Relaxed structures: P-6m2 WC(10-11) on Fm-3m TiN(100)

4 cells of WC(10-11) on 5 of TiN(100), with [1-210] along [011]; the film is strained by +3.0% and −1.2% in the plane and −0.4% along its normal. The learned potential PET-MAD placed the film on the substrate, for up to three pairs of terminations. DFT then relaxed up to 6 Å on each side of the interface, with the rest of the substrate held and the rest of the film rigid, and the same atoms of each slab alone.

The interface (28 C, 30 N, 30 Ti and 28 W atoms), relaxed in r2SCAN+rVV10:
116
Lattice="2.9929 0 0 0 14.9645 0 0 0 38.4" pbc="T T F"
N 0.001 0 7.036
N 0.001 2.993 7.036
N 0.001 5.985 7.036
N 0.001 8.978 7.036
N 0.001 11.971 7.036
Ti 1.496 1.494 7.219
Ti 1.496 4.487 7.219
Ti 1.496 7.48 7.219
Ti 1.496 10.473 7.219
Ti 1.496 13.466 7.219
N 1.496 1.495 9.2
Ti 2.991 2.991 9.22
N 1.496 4.488 9.2
Ti 2.991 5.984 9.22
N 1.496 7.48 9.2
Ti 2.991 8.977 9.22
N 1.496 10.473 9.2
Ti 2.991 11.969 9.22
N 1.496 13.466 9.2
Ti 2.991 14.962 9.22
N 2.992 -0.001 11.329
Ti 1.494 1.496 11.3
N 2.992 2.992 11.329
Ti 1.494 4.489 11.3
N 2.992 5.984 11.329
Ti 1.494 7.482 11.3
N 2.992 8.977 11.329
Ti 1.494 10.475 11.3
N 2.992 11.97 11.329
Ti 1.494 13.468 11.3
N 1.498 10.476 13.349
Ti 2.987 5.939 13.441
N 1.493 7.453 13.385
Ti 2.988 8.959 13.382
Ti 0.007 11.985 13.405
N 1.494 13.484 13.442
Ti 2.981 0.02 13.457
N 1.492 1.496 13.487
Ti 0.008 2.974 13.479
N 1.498 4.465 13.471
N 2.985 8.959 15.407
Ti 1.505 10.481 15.396
Ti 1.46 7.449 15.455
N 0.012 11.962 15.494
N 0.008 5.977 15.593
Ti 1.517 13.433 15.584
N 2.98 14.93 15.631
Ti 1.455 1.465 15.699
N 0.001 2.98 15.67
Ti 1.543 4.494 15.657
Ti 2.878 9.015 17.392
N 1.535 10.399 17.443
N 1.443 7.609 17.609
Ti 0.15 11.797 17.585
N 1.604 4.569 17.734
Ti 0.077 6.147 17.736
N 1.548 13.272 17.71
N 1.377 1.419 17.759
Ti 2.802 14.844 17.818
Ti 0.039 3.017 17.857
W 0.892 8.609 19.84
W 2.069 12.521 19.838
W 0.884 1.233 19.855
W 2.099 4.901 19.857
C 0.616 3.335 20.109
C 2.344 7.022 20.12
C 0.649 10.907 20.085
C 2.343 14.646 20.118
W 2.209 10.35 21.61
W 2.215 2.832 21.692
W 0.761 6.557 21.671
W 0.756 14.096 21.682
C 0.745 1.256 22.045
C 2.22 4.97 22.03
C 0.744 8.729 21.963
C 2.233 12.487 22.008
W 2.232 8.229 23.536
W 0.741 11.965 23.544
W 2.233 0.741 23.57
W 0.738 4.478 23.568
C 2.233 10.374 23.848
C 2.232 2.894 23.88
C 0.738 6.642 23.866
C 0.741 14.115 23.875
W 0.737 2.38 25.424
W 2.234 6.121 25.424
W 0.737 9.862 25.424
W 2.234 13.604 25.424
C 2.235 0.791 25.745
C 0.739 4.532 25.745
C 2.235 8.273 25.745
C 0.739 12.014 25.745
W 0.738 0.279 27.308
W 2.234 4.02 27.308
W 0.738 7.761 27.308
W 2.234 11.502 27.308
C 0.738 2.431 27.618
C 2.235 6.172 27.618
C 0.738 9.914 27.618
C 2.235 13.655 27.618
W 2.234 1.917 29.204
W 0.737 5.659 29.204
W 2.234 9.4 29.204
W 0.737 13.141 29.204
C 0.738 0.316 29.502
C 2.235 4.058 29.502
C 0.738 7.799 29.502
C 2.235 11.54 29.502
W 0.736 3.509 31.051
W 2.233 7.25 31.051
W 0.736 10.992 31.051
W 2.233 14.733 31.051
C 2.235 2.001 31.338
C 0.738 5.742 31.338
C 2.235 9.483 31.338
C 0.738 13.224 31.338

The strained slab of P-6m2 WC(10-11) alone (28 C and 28 W atoms), relaxed in r2SCAN+rVV10:
56
Lattice="2.9929 0 0 0 14.9645 0 0 0 25.6" pbc="T T F"
W 0.745 1.112 7.083
W 2.241 4.853 7.083
W 0.745 8.594 7.083
W 2.241 12.335 7.083
C 0.745 3.28 7.286
C 2.241 7.021 7.286
C 0.745 10.762 7.286
C 2.241 14.504 7.286
W 2.241 2.767 8.865
W 0.745 6.508 8.865
W 2.241 10.249 8.865
W 0.745 13.99 8.865
C 0.745 1.171 9.166
C 2.241 4.912 9.166
C 0.745 8.653 9.166
C 2.241 12.394 9.166
W 2.241 0.658 10.741
W 0.745 4.399 10.741
W 2.241 8.14 10.741
W 0.745 11.882 10.741
C 2.241 2.813 11.056
C 0.745 6.554 11.056
C 2.241 10.296 11.056
C 0.745 14.037 11.056
W 0.745 2.299 12.612
W 2.241 6.04 12.612
W 0.745 9.781 12.612
W 2.241 13.522 12.612
C 2.243 0.71 12.933
C 0.746 4.451 12.933
C 2.243 8.192 12.933
C 0.746 11.933 12.933
W 0.745 0.198 14.496
W 2.241 3.939 14.496
W 0.745 7.68 14.496
W 2.241 11.421 14.496
C 0.746 2.35 14.806
C 2.242 6.091 14.806
C 0.746 9.832 14.806
C 2.242 13.574 14.806
W 2.241 1.836 16.392
W 0.745 5.577 16.392
W 2.241 9.319 16.392
W 0.745 13.06 16.392
C 0.746 0.235 16.69
C 2.242 3.976 16.69
C 0.746 7.718 16.69
C 2.242 11.459 16.69
W 0.744 3.428 18.239
W 2.24 7.169 18.239
W 0.744 10.911 18.239
W 2.24 14.652 18.239
C 2.242 1.92 18.526
C 0.746 5.661 18.526
C 2.242 9.402 18.526
C 0.746 13.143 18.526
